Relaxed structures from a DFT study of Ti on Ga's site next to interstitial O in Ga2O3 (C2/m)

They can include metastable forms and reference structures, such as a clean host or a free molecule. Learned potentials proposed many of the starting structures, and made any amorphous part.

A periodic cell (Ga67O103Ti, charge -1), relaxed in DD-r2SCAN (26.5% exact exchange):
171
Lattice="-3.3153 -4.5262 -11.2031 -1.3831 -12.0698 5.6015 -10.7797 6.0349 -5.6015" pbc="T T T"
Ga -13.381 1.497 -15.166
O -12.953 -4.503 -13.411
O -12.968 -1.495 -13.407
O -12.957 1.53 -13.394
Ga -10.052 -2.998 -12.879
Ga -10.076 0.037 -12.875
O -9.098 -4.524 -12.59
O -9.09 -1.485 -12.575
Ga -13.305 -3 -12.26
Ga -13.302 0.011 -12.251
Ga -13.261 -6.006 -12.242
O -11.435 -6.004 -11.593
O -5.339 -4.529 -11.551
O -11.402 -2.967 -11.61
O -11.419 0.01 -11.58
O -13.45 -4.483 -10.871
O -13.459 -1.494 -10.862
O -7.387 -6.04 -10.832
O -7.34 -2.98 -10.846
O -13.461 -7.539 -10.742
Ga -11.492 -4.396 -10.286
Ga -5.516 -6.036 -10.157
Ga -5.487 -3.017 -10.162
Ga -11.569 -1.453 -10.181
Ga -11.591 1.537 -10.171
O -9.59 -4.45 -9.928
Ti -11.717 -7.543 -9.83
O -9.719 -7.544 -9.794
O -3.617 -6.032 -9.835
O -9.668 -1.479 -9.849
O -9.697 1.52 -9.825
Ga -8.738 -9.078 -9.555
Ga -8.695 0.028 -9.555
Ga -8.736 -6.011 -9.55
Ga -8.65 -2.965 -9.543
O -11.643 -9.32 -9.112
O -11.646 -5.765 -9.115
O -11.903 -12.128 -9.039
O -5.849 -7.548 -9.013
O -5.863 -4.524 -9.016
O -11.894 -2.952 -9.048
O -5.789 -1.503 -8.999
O -11.929 0.027 -9.02
O -11.956 3.017 -8.988
O -12.498 -7.544 -8.122
O -8.243 -12.07 -7.783
O -8.233 -9.067 -7.807
O -8.235 -6.02 -7.8
O -8.255 -3.017 -7.773
O -8.248 0.003 -7.791
Ga -5.393 -10.574 -7.254
Ga -11.541 -8.97 -7.267
Ga -5.399 -7.551 -7.255
Ga -11.542 -6.12 -7.269
Ga -11.457 -3.051 -7.281
Ga -11.475 -0.014 -7.259
Ga -5.452 -4.556 -7.247
Ga -5.329 -1.504 -7.228
Ga -11.49 3.008 -7.24
O -4.382 -12.067 -6.964
O -4.417 -9.057 -6.976
O -4.423 -6.041 -6.974
O -10.489 -1.52 -6.972
O -10.499 1.5 -6.96
O -10.505 4.514 -6.952
O -10.511 -10.52 -6.937
O -10.519 -4.57 -6.939
O -4.49 -3.08 -6.866
O -10.401 -7.545 -6.836
Ga -8.57 -7.545 -6.652
Ga -8.575 -13.572 -6.636
Ga -8.618 -10.547 -6.641
Ga -8.638 -4.541 -6.628
Ga -2.576 -3.031 -6.592
Ga -8.592 -1.509 -6.636
Ga -8.608 1.508 -6.645
O -6.694 -13.569 -5.964
O -6.718 -10.561 -5.966
O -6.723 -7.547 -5.966
O -6.717 -1.508 -5.957
O -6.744 1.522 -5.954
O -12.852 -9.071 -5.912
O -12.846 -6.017 -5.907
O -6.756 -4.54 -5.944
O -8.766 -0.003 -5.251
O -8.771 3.012 -5.253
O -8.746 -12.066 -5.237
O -8.738 -9.074 -5.227
O -8.752 -6.025 -5.221
O -2.706 -4.543 -5.235
O -8.773 -3.014 -5.236
O -2.707 -1.509 -5.179
Ga -6.878 -12.059 -4.567
Ga -6.882 -9.057 -4.572
Ga -6.904 -6.024 -4.554
Ga -6.898 -3.021 -4.57
Ga -6.891 -0.023 -4.57
Ga -6.886 2.974 -4.566
Ga -13.001 -7.539 -4.539
O -4.986 -15.113 -4.264
O -4.985 -12.036 -4.269
O -4.984 -9.045 -4.243
O -11.105 -7.546 -4.2
O -5.004 -6.036 -4.242
O -11.076 -4.524 -4.213
O -5.015 -3.024 -4.187
O -11.065 -1.512 -4.239
O -5.009 -0.012 -4.193
O -11.082 1.509 -4.245
Ga -3.98 -10.545 -3.966
Ga -10.091 -9.042 -3.973
Ga -4.001 -7.534 -3.966
Ga -10.103 -6.043 -3.969
Ga -10.092 0.004 -3.964
Ga -10.099 3.019 -3.966
Ga -4.076 -13.574 -3.903
Ga -4.023 -4.529 -3.939
Ga -10.086 -3.021 -3.935
Ga -4.029 -1.52 -3.905
O -7.225 -10.555 -3.412
O -7.225 -7.547 -3.423
O -7.24 -4.517 -3.403
O -7.248 -1.518 -3.411
O -7.238 1.485 -3.418
O -3.548 -10.581 -2.195
O -9.644 -9.062 -2.202
O -3.55 -7.539 -2.203
O -9.642 -6.058 -2.207
O -3.552 -4.525 -2.181
O -9.659 -3.017 -2.162
O -3.549 -1.514 -2.158
O -3.55 1.506 -2.181
O -4.061 -13.577 -2.103
Ga -6.744 -7.533 -1.677
Ga -6.809 -10.524 -1.647
Ga -6.789 -4.506 -1.642
Ga -6.788 -1.508 -1.648
O -5.777 -9.042 -1.376
O -5.782 -6.018 -1.398
O -5.862 -12.004 -1.259
O -11.85 -4.53 -1.346
O -5.794 -3.008 -1.341
Ga -3.876 -9.057 -1.052
Ga -9.994 -7.56 -1.058
Ga -3.948 -12.055 -0.99
Ga -3.895 -6.035 -1.037
Ga -9.947 -4.556 -1.041
Ga -3.904 -3.021 -1.016
Ga -3.896 -0.001 -1.021
O -2.008 -9.06 -0.377
O -8.09 -7.586 -0.405
O -2.02 -6.036 -0.364
O -8.122 -4.55 -0.386
O -2.028 -3.023 -0.343
O -4.028 -7.57 0.339
O -10.138 -6.074 0.337
O -4.071 -10.547 0.367
O -4.071 -4.526 0.363
Ga -8.181 -6.162 0.92
Ga -2.185 -10.572 1.036
Ga -2.169 -7.556 1.019
Ga -2.201 -4.532 1.042
O -6.277 -6.112 1.27
O -6.362 -9.078 1.359
Ga -5.331 -7.598 1.65
Ga -5.389 -10.585 1.659
O -2.545 -12.058 2.222
O -2.517 -9.053 2.191
O -2.521 -6.052 2.183
Ga -2.072 -12.068 3.972
Ga -2.046 -9.054 3.952

A periodic cell (Ga67O103Ti, charge +2, net moment 1 μB), relaxed in r2SCAN:
171
Lattice="-3.3555 -4.5596 -11.2827 -1.3864 -12.1589 5.6413 -10.8701 6.0794 -5.6413" pbc="T T T"
Ga -13.749 1.518 -15.602
O -13.099 1.521 -13.697
O -13.044 -4.564 -13.499
O -13.049 -1.49 -13.461
Ga -10.196 -3.058 -12.952
Ga -10.167 -0.025 -12.86
O -9.196 -4.568 -12.663
O -9.194 -1.546 -12.641
Ga -13.413 -6.074 -12.341
Ga -13.4 -3.07 -12.335
Ga -13.482 -0.123 -12.16
O -11.521 -6.075 -11.66
O -5.381 -4.557 -11.631
O -11.529 -3.032 -11.637
O -11.564 -0.002 -11.627
O -13.555 -7.625 -10.909
O -7.46 -6.071 -10.927
O -13.573 -4.565 -10.93
O -7.465 -3.042 -10.928
O -13.594 -1.553 -10.871
Ga -11.647 -7.519 -10.297
Ga -5.618 -6.105 -10.237
Ga -11.693 -4.536 -10.227
Ga -5.62 -3.018 -10.238
Ga -11.682 -1.527 -10.192
Ga -11.68 1.527 -10.206
Ti -11.735 -10.641 -10.098
O -9.755 -7.576 -9.941
O -3.702 -6.142 -9.917
O -9.788 -4.547 -9.912
O -9.781 -1.503 -9.909
O -9.775 1.521 -9.921
Ga -8.778 -9.099 -9.627
Ga -8.785 -6.055 -9.615
Ga -8.8 -3.029 -9.618
Ga -8.769 0.005 -9.618
O -11.834 -12.25 -9.091
O -11.836 -9.03 -9.091
O -5.938 -7.614 -9.072
O -12.04 -6.064 -9.084
O -5.9 -4.562 -9.085
O -12.045 -3.034 -9.061
O -5.937 -1.508 -9.078
O -12.056 0.015 -9.071
O -12.045 3.049 -9.069
O -13.152 -10.639 -8.23
O -8.347 -12.153 -7.858
O -8.347 -9.119 -7.854
O -8.312 -3.041 -7.853
O -8.312 -6.071 -7.848
O -8.313 -0.002 -7.849
Ga -5.439 -13.683 -7.293
Ga -5.432 -10.638 -7.301
Ga -5.443 -7.605 -7.31
Ga -11.576 -6.062 -7.309
Ga -5.467 -4.56 -7.309
Ga -11.572 -3.03 -7.287
Ga -5.448 -1.516 -7.315
Ga -11.574 0.009 -7.294
Ga -11.578 3.05 -7.288
Ga -11.55 -9.093 -7.221
O -4.429 -6.067 -7.055
O -4.431 -3.051 -7.057
O -4.444 -12.163 -7.006
O -10.586 -10.639 -7.016
O -4.435 -9.114 -7.018
O -10.576 -7.574 -6.993
O -10.582 -4.551 -7.01
O -10.578 -1.51 -7.022
O -10.579 1.532 -7.016
O -10.579 4.577 -6.992
Ga -8.666 -13.677 -6.7
Ga -8.662 -10.638 -6.689
Ga -8.658 -7.59 -6.692
Ga -8.674 -4.555 -6.69
Ga -8.666 -1.524 -6.697
Ga -8.674 1.503 -6.694
Ga -2.614 -2.914 -6.522
O -6.792 -13.669 -6.006
O -6.777 -10.639 -6.008
O -12.947 -9.111 -5.986
O -6.773 -7.598 -6.007
O -12.909 -6.086 -5.999
O -6.776 -4.561 -6
O -6.772 -1.529 -6.006
O -6.773 1.508 -6.02
O -8.839 -12.155 -5.296
O -8.833 -9.117 -5.291
O -8.829 -6.079 -5.287
O -2.729 -4.556 -5.337
O -8.832 -3.042 -5.291
O -8.83 -0.001 -5.292
O -8.813 3.061 -5.269
O -2.723 -1.485 -5.234
Ga -6.9 2.954 -4.656
Ga -6.944 -12.156 -4.604
Ga -6.95 -9.124 -4.598
Ga -13.061 -7.578 -4.567
Ga -6.95 -6.086 -4.596
Ga -6.949 -3.051 -4.6
Ga -6.949 -0.025 -4.597
O -5.09 -15.141 -4.274
O -5.029 -12.163 -4.255
O -5.046 -9.132 -4.267
O -11.161 -7.606 -4.252
O -5.028 -6.088 -4.293
O -11.162 -4.562 -4.253
O -5.026 -3.042 -4.294
O -11.162 -1.521 -4.265
O -5.043 0.005 -4.266
O -11.154 1.521 -4.255
Ga -4.022 -13.665 -3.962
Ga -4.04 -10.64 -3.983
Ga -10.158 -9.124 -3.982
Ga -10.165 -6.08 -3.991
Ga -4.06 -4.565 -3.971
Ga -10.168 -3.038 -3.992
Ga -10.167 -0.006 -3.989
Ga -10.147 3.022 -3.961
Ga -4.079 -7.618 -3.934
Ga -4.078 -1.512 -3.939
O -7.305 -10.645 -3.446
O -7.297 -7.602 -3.438
O -7.293 -4.568 -3.438
O -7.295 -1.536 -3.445
O -7.304 1.502 -3.445
O -3.564 -13.707 -2.181
O -3.562 -10.629 -2.212
O -9.693 -9.135 -2.208
O -3.567 -7.601 -2.187
O -9.703 -6.084 -2.21
O -3.57 -4.565 -2.213
O -9.692 -3.031 -2.214
O -3.573 -1.522 -2.188
O -3.568 1.513 -2.202
Ga -6.814 -10.647 -1.683
Ga -6.828 -7.599 -1.665
Ga -6.827 -4.577 -1.666
Ga -6.822 -1.529 -1.677
O -5.822 -12.167 -1.381
O -5.838 -9.12 -1.381
O -5.828 -6.087 -1.372
O -5.84 -3.053 -1.387
O -11.959 -4.572 -1.341
Ga -3.915 -12.125 -1.052
Ga -10.038 -7.622 -1.09
Ga -10.034 -4.542 -1.094
Ga -3.928 -9.115 -1.037
Ga -3.919 -6.079 -1.039
Ga -3.934 -3.052 -1.049
Ga -3.935 0.002 -1.042
O -8.169 -7.569 -0.352
O -8.17 -4.597 -0.354
O -2.054 -3.049 -0.356
O -2.038 -9.115 -0.345
O -2.035 -6.074 -0.349
O -4.083 -10.638 0.351
O -4.093 -7.593 0.365
O -10.219 -6.083 0.367
O -4.1 -4.568 0.354
Ga -2.195 -10.622 1.042
Ga -2.199 -4.568 1.05
Ga -2.203 -7.598 1.061
O -6.395 -9.142 1.344
O -6.452 -6.076 1.365
Ga -5.406 -10.655 1.665
Ga -5.426 -7.614 1.653
O -2.565 -12.143 2.197
O -2.554 -9.121 2.218
O -2.554 -6.078 2.213
Ga -2.108 -12.151 3.955

A periodic cell (Ga67O103Ti, charge +1), relaxed in r2SCAN:
171
Lattice="-3.3555 -4.5596 -11.2827 -1.3864 -12.1589 5.6413 -10.8701 6.0794 -5.6413" pbc="T T T"
Ga -13.519 1.497 -15.308
O -13.05 -4.567 -13.497
O -13.059 -1.545 -13.484
O -13.125 1.468 -13.484
Ga -10.19 -3.043 -12.937
Ga -10.186 -0.01 -12.944
O -9.186 -4.556 -12.654
O -9.194 -1.525 -12.65
Ga -13.388 -6.087 -12.365
Ga -13.411 -3.066 -12.327
Ga -13.428 -0.069 -12.302
O -11.513 -6.083 -11.648
O -5.39 -4.558 -11.631
O -11.526 -3.043 -11.635
O -11.537 0.003 -11.647
O -13.549 -7.602 -10.989
O -7.442 -6.073 -10.922
O -13.576 -4.566 -10.922
O -7.453 -3.036 -10.907
O -13.582 -1.523 -10.917
Ga -11.649 -10.664 -10.262
Ga -11.658 -7.61 -10.25
Ga -5.559 -6.087 -10.235
Ga -11.69 -4.569 -10.237
Ga -5.585 -3.048 -10.229
Ga -11.69 -1.531 -10.227
Ga -11.672 1.509 -10.224
O -9.757 -7.593 -9.924
O -3.648 -6.092 -9.901
O -9.784 -4.565 -9.904
O -9.786 -1.519 -9.905
O -9.773 1.514 -9.901
Ga -8.783 -9.123 -9.626
Ga -8.775 -6.075 -9.618
Ga -8.801 -3.042 -9.614
Ga -8.784 -0.006 -9.613
O -12.052 -12.156 -9.074
O -11.891 -9.163 -9.1
O -5.913 -7.604 -9.076
O -12.055 -6.095 -9.089
O -5.91 -4.567 -9.071
O -12.052 -3.049 -9.075
O -5.875 -1.518 -9.065
O -12.052 0 -9.082
O -12.033 3.036 -9.078
O -13.803 -8.202 -8.23
O -8.303 -12.168 -7.836
O -8.332 -9.118 -7.848
O -8.311 -6.077 -7.845
O -8.318 -3.042 -7.847
O -8.307 -0.004 -7.843
Ga -5.44 -10.652 -7.3
Ga -11.518 -9.128 -7.302
Ga -5.448 -7.62 -7.305
Ga -11.592 -6.083 -7.313
Ga -5.475 -4.596 -7.299
Ga -11.578 -3.043 -7.303
Ga -5.452 -1.509 -7.289
Ga -11.576 0 -7.307
Ga -11.569 3.04 -7.3
O -4.44 -12.171 -7.022
O -10.567 -10.662 -6.994
O -4.448 -9.132 -7.011
O -10.582 -7.587 -7.005
O -4.455 -6.097 -7.012
O -10.594 -4.568 -7.016
O -4.454 -3.07 -7.005
O -10.584 -1.522 -7.025
O -10.58 1.517 -7.021
O -10.579 4.565 -7.016
Ti -2.521 -3.062 -6.775
Ga -8.671 -13.675 -6.67
Ga -8.657 -10.64 -6.69
Ga -8.665 -7.596 -6.689
Ga -8.681 -4.562 -6.691
Ga -8.674 -1.523 -6.691
Ga -8.674 1.516 -6.686
O -6.768 -13.682 -5.984
O -6.781 -10.637 -6
O -12.898 -9.156 -6.002
O -6.779 -7.602 -5.999
O -12.953 -6.104 -6.021
O -6.788 -4.562 -5.996
O -6.781 -1.528 -5.993
O -6.794 1.53 -5.986
O -8.83 -12.168 -5.272
O -8.835 -9.118 -5.283
O -8.835 -6.08 -5.287
O -2.709 -4.521 -5.311
O -8.839 -3.042 -5.296
O -2.702 -1.539 -5.27
O -8.835 -0.005 -5.286
O -8.841 3.045 -5.282
Ga -6.958 -12.147 -4.591
Ga -6.944 -9.112 -4.596
Ga -13.073 -7.593 -4.566
Ga -6.948 -6.075 -4.595
Ga -6.954 -3.037 -4.592
Ga -6.951 0 -4.589
Ga -6.957 3.038 -4.584
O -5.056 -15.229 -4.257
O -5.036 -12.127 -4.31
O -5.034 -9.113 -4.257
O -11.169 -7.607 -4.274
O -5.029 -6.064 -4.278
O -11.165 -4.567 -4.273
O -5.037 -3.033 -4.278
O -11.166 -1.522 -4.274
O -11.165 1.512 -4.266
Ga -4.113 -13.687 -4.217
O -5.036 -0.002 -4.245
Ga -4.029 -10.623 -3.962
Ga -10.166 -9.124 -3.978
Ga -4.053 -7.588 -3.974
Ga -10.171 -6.089 -3.991
Ga -4.043 -4.546 -3.981
Ga -10.173 -3.042 -4.001
Ga -4.046 -1.523 -3.958
Ga -10.171 -0.006 -3.986
Ga -10.17 3.025 -3.975
O -7.296 -10.631 -3.434
O -7.294 -7.592 -3.438
O -7.298 -4.556 -3.442
O -7.3 -1.518 -3.435
O -7.3 1.517 -3.428
O -4.115 -13.48 -2.173
O -3.605 -10.608 -2.174
O -9.701 -9.123 -2.205
O -3.563 -7.572 -2.21
O -9.703 -6.093 -2.219
O -3.558 -4.545 -2.215
O -9.684 -3.046 -2.239
O -3.556 -1.514 -2.197
O -3.564 1.523 -2.177
Ga -6.86 -10.605 -1.657
Ga -6.828 -7.582 -1.665
Ga -6.813 -4.549 -1.676
Ga -6.82 -1.516 -1.666
O -5.842 -9.102 -1.363
O -5.825 -6.069 -1.39
O -11.959 -4.552 -1.364
O -5.82 -3.032 -1.389
O -5.888 -12.125 -1.304
Ga -10.054 -7.606 -1.052
Ga -10.026 -4.566 -1.092
Ga -3.93 -9.061 -1.048
Ga -3.921 -6.056 -1.049
Ga -3.917 -3.034 -1.043
Ga -3.925 -0.002 -1.033
Ga -3.995 -12.001 -0.891
O -2.042 -9.125 -0.353
O -8.166 -7.597 -0.361
O -2.036 -6.075 -0.357
O -8.153 -4.562 -0.381
O -2.032 -3.037 -0.354
O -4.106 -10.597 0.423
O -4.085 -7.596 0.355
O -10.205 -6.068 0.352
O -4.087 -4.555 0.352
Ga -2.2 -7.588 1.045
Ga -2.193 -10.616 1.069
Ga -2.203 -4.561 1.05
O -6.433 -9.112 1.391
O -6.388 -6.099 1.354
Ga -5.466 -10.63 1.714
Ga -5.408 -7.611 1.672
O -2.549 -12.146 2.208
O -2.559 -9.106 2.206
O -2.559 -6.079 2.21
Ga -2.088 -12.152 3.987
Ga -2.097 -9.119 3.971

A periodic cell (Ga67O103Ti, charge -1), relaxed in r2SCAN:
171
Lattice="-3.3555 -4.5596 -11.2827 -1.3864 -12.1589 5.6413 -10.8701 6.0794 -5.6413" pbc="T T T"
Ga -13.504 1.507 -15.271
O -13.062 -4.537 -13.507
O -13.076 -1.507 -13.502
O -13.065 1.541 -13.489
Ga -10.145 -3.021 -12.974
Ga -10.17 0.036 -12.969
O -9.185 -4.558 -12.681
O -9.176 -1.496 -12.667
Ga -13.379 -6.052 -12.33
Ga -13.425 -3.022 -12.35
Ga -13.42 0.011 -12.339
O -11.538 -6.049 -11.674
O -11.504 -2.987 -11.691
O -11.521 0.01 -11.66
O -5.396 -4.563 -11.631
O -13.57 -4.516 -10.953
O -7.459 -6.085 -10.912
O -7.413 -3.003 -10.926
O -13.578 -1.505 -10.942
O -13.581 -7.595 -10.825
Ga -11.593 -4.43 -10.362
Ga -11.672 -1.465 -10.252
Ga -5.571 -6.081 -10.228
Ga -5.544 -3.039 -10.234
Ga -11.694 1.547 -10.241
O -9.679 -4.486 -9.992
Ti -11.821 -7.598 -9.9
O -9.808 -7.599 -9.858
O -3.658 -6.077 -9.902
O -9.756 -1.491 -9.917
O -9.785 1.531 -9.893
Ga -8.816 -9.143 -9.62
Ga -8.814 -6.057 -9.614
Ga -8.731 -2.988 -9.608
Ga -8.775 0.028 -9.621
O -11.763 -9.391 -9.178
O -11.765 -5.806 -9.181
O -12.016 -12.216 -9.104
O -5.917 -7.604 -9.078
O -5.93 -4.558 -9.081
O -12.008 -2.975 -9.114
O -5.855 -1.514 -9.064
O -12.042 0.027 -9.085
O -12.071 3.039 -9.051
O -12.599 -7.599 -8.164
O -8.296 -9.134 -7.862
O -8.298 -6.064 -7.854
O -8.306 -12.16 -7.838
O -8.319 -3.038 -7.828
O -8.312 0.003 -7.846
Ga -5.445 -10.652 -7.308
Ga -11.636 -9.038 -7.318
Ga -5.451 -7.607 -7.309
Ga -11.638 -6.164 -7.32
Ga -5.503 -4.589 -7.301
Ga -11.554 -3.073 -7.337
Ga -5.378 -1.515 -7.284
Ga -11.572 -0.014 -7.313
Ga -11.588 3.03 -7.293
O -4.425 -12.157 -7.018
O -10.6 -10.598 -6.99
O -4.461 -9.123 -7.029
O -4.466 -6.086 -7.026
O -10.608 -4.602 -6.992
O -10.579 -1.531 -7.025
O -10.588 1.511 -7.012
O -10.596 4.548 -7.002
O -10.488 -7.601 -6.88
O -4.532 -3.102 -6.917
Ga -8.65 -13.672 -6.684
Ga -8.693 -10.626 -6.689
Ga -8.644 -7.601 -6.699
Ga -8.712 -4.574 -6.676
Ga -8.666 -1.519 -6.685
Ga -8.683 1.519 -6.693
Ga -2.603 -3.054 -6.64
O -6.753 -13.67 -6.004
O -6.777 -10.639 -6.007
O -6.782 -7.602 -6.005
O -6.815 -4.573 -5.985
O -6.775 -1.519 -5.998
O -6.803 1.533 -5.994
O -12.958 -9.139 -5.948
O -12.951 -6.06 -5.943
O -8.821 -12.155 -5.277
O -8.812 -9.142 -5.265
O -8.826 -6.068 -5.259
O -2.734 -4.578 -5.275
O -8.848 -3.036 -5.276
O -8.841 -0.003 -5.291
O -8.846 3.034 -5.293
O -2.735 -1.52 -5.221
Ga -6.938 -12.148 -4.598
Ga -6.94 -9.123 -4.603
Ga -13.107 -7.595 -4.569
Ga -6.963 -6.068 -4.584
Ga -6.956 -3.043 -4.602
Ga -6.949 -0.023 -4.602
Ga -6.945 2.996 -4.597
O -5.031 -15.227 -4.293
O -5.03 -12.124 -4.298
O -5.028 -9.112 -4.27
O -5.048 -6.08 -4.27
O -11.156 -1.523 -4.268
O -11.173 1.52 -4.273
O -11.196 -7.602 -4.223
O -11.167 -4.558 -4.242
O -5.059 -3.045 -4.214
O -5.053 -0.012 -4.22
Ga -4.015 -10.623 -3.992
Ga -10.173 -9.109 -3.998
Ga -4.038 -7.59 -3.993
Ga -10.185 -6.088 -3.994
Ga -4.059 -4.563 -3.964
Ga -10.169 -3.044 -3.961
Ga -10.175 0.004 -3.99
Ga -10.182 3.041 -3.993
Ga -4.114 -13.675 -3.936
Ga -4.064 -1.531 -3.932
O -7.295 -10.632 -3.436
O -7.295 -7.602 -3.448
O -7.308 -4.549 -3.428
O -7.316 -1.529 -3.437
O -7.307 1.496 -3.443
O -3.569 -10.659 -2.21
O -9.712 -9.128 -2.217
O -3.572 -7.594 -2.219
O -9.709 -6.103 -2.221
O -3.574 -4.558 -2.197
O -9.726 -3.039 -2.178
O -3.57 -1.525 -2.173
O -3.572 1.516 -2.196
O -4.091 -13.678 -2.122
Ga -6.862 -10.602 -1.661
Ga -6.797 -7.589 -1.692
Ga -6.845 -4.539 -1.655
Ga -6.844 -1.519 -1.662
O -5.822 -9.109 -1.387
O -5.829 -6.061 -1.41
O -11.943 -4.563 -1.358
O -5.841 -3.03 -1.35
O -5.908 -12.093 -1.271
Ga -3.907 -9.123 -1.061
Ga -10.074 -7.615 -1.067
Ga -3.979 -12.143 -0.998
Ga -3.927 -6.079 -1.046
Ga -10.025 -4.588 -1.049
Ga -3.936 -3.044 -1.026
Ga -3.928 -0.002 -1.031
O -2.023 -9.127 -0.379
O -8.152 -7.643 -0.405
O -2.036 -6.081 -0.365
O -8.185 -4.583 -0.386
O -2.044 -3.046 -0.343
O -4.06 -7.625 0.339
O -10.218 -6.118 0.336
O -4.103 -10.624 0.367
O -4.102 -4.56 0.363
Ga -8.242 -6.206 0.925
Ga -2.201 -10.65 1.046
Ga -2.184 -7.612 1.026
Ga -2.216 -4.565 1.051
O -6.325 -6.155 1.285
O -6.41 -9.144 1.37
Ga -5.428 -10.662 1.673
Ga -5.371 -7.652 1.664
O -2.572 -12.147 2.239
O -2.543 -9.12 2.205
O -2.547 -6.096 2.197
Ga -2.083 -12.157 3.998
Ga -2.057 -9.121 3.977
